Relaxed point defects in WB3 (R-3m)

Each is one defect in a periodic cell, named by the atoms that it adds and removes. Nearby atoms may have rearranged, and its site needn't be the most stable one. Unless it was free, the lattice is the bulk crystal's, which may come from another functional.

Ge in place of one B atom (B71GeW24), relaxed in r2SCAN:
96
Lattice="0 0 -9.3782 5.1966 9.0009 0 5.1966 -9.0009 0" pbc="T T T"
B 6.93 -5.975 -9.357
B 4.339 -4.501 -9.372
B 8.649 -3.005 -9.375
B 6.097 -1.511 -9.372
B 9.473 -1.518 -9.37
B 8.64 0.001 -9.377
B 4.383 1.539 -9.355
B 3.475 2.997 -9.368
B 6.927 2.998 -9.376
B 6.053 4.483 -9.374
B 5.945 -7.336 -9.28
W 7.8 -4.488 -7.798
W 5.208 -2.995 -7.812
W 5.242 0.013 -7.784
W 10.318 0 -7.764
W 7.788 1.501 -7.804
W 7.791 4.503 -7.815
W 5.176 5.994 -7.811
W 2.641 1.59 -7.736
B 4.327 -4.504 -6.256
B 1.74 -2.991 -6.263
B 3.457 -2.993 -6.262
B 0.864 -1.485 -6.255
B 4.332 -1.485 -6.258
B 4.337 -7.494 -6.238
B 6.055 -7.492 -6.233
B 3.469 -5.985 -6.248
B 6.928 -5.975 -6.223
B 6.069 -4.502 -6.248
B 6.942 -2.997 -6.247
B 8.652 -3 -6.24
B 6.075 -1.49 -6.243
B 9.515 -1.495 -6.238
B 1.728 0.005 -6.25
B 3.478 0.004 -6.244
B 6.928 -0.003 -6.227
B 8.658 -0.006 -6.228
B 4.357 1.51 -6.221
B 6.063 1.508 -6.233
B 3.48 3.032 -6.21
B 6.928 3.018 -6.245
B 4.331 4.502 -6.236
B 6.07 4.498 -6.248
W 5.2 -5.999 -4.682
W 5.201 -3.003 -4.705
W 2.6 -1.498 -4.694
W 7.797 -1.51 -4.683
W 2.6 1.501 -4.682
W 7.797 1.513 -4.694
W 5.201 3.006 -4.671
W 5.2 6.001 -4.694
B 3.48 -3.029 -3.166
B 4.357 -1.507 -3.155
B 6.928 5.978 -3.153
B 4.331 -4.499 -3.14
B 6.07 -4.496 -3.128
B 6.928 -3.015 -3.132
B 6.063 -1.505 -3.144
B 1.728 -0.002 -3.127
B 3.478 -0.001 -3.132
B 6.928 0.006 -3.149
B 8.658 0.009 -3.148
B 0.864 1.488 -3.121
B 4.332 1.488 -3.119
B 6.075 1.493 -3.133
B 9.515 1.498 -3.138
B 1.74 2.994 -3.113
B 3.457 2.996 -3.114
B 6.942 3 -3.129
B 8.652 3.003 -3.136
B 4.327 4.507 -3.12
B 6.069 4.505 -3.128
B 3.469 5.987 -3.128
B 4.337 7.497 -3.138
B 6.055 7.495 -3.143
W 5.176 -5.991 -1.565
W 2.603 -4.51 -1.578
W 7.791 -4.5 -1.561
W 2.641 -1.587 -1.641
W 7.788 -1.498 -1.573
W 5.243 -0.01 -1.592
W 10.318 0.003 -1.612
W 5.208 2.998 -1.564
B 5.945 7.339 -0.096
B 6.053 -4.48 -0.003
B 3.475 -2.994 -0.008
B 6.927 -2.995 0
B 4.383 -1.536 -0.022
Ge 1.804 0.002 0.001
B 3.688 0.001 0.001
B 6.942 0.001 0.001
B 6.097 1.514 -0.004
B 9.473 1.52 -0.006
B 8.649 3.008 -0.001
B 4.339 4.503 -0.004
B 6.93 5.978 -0.02
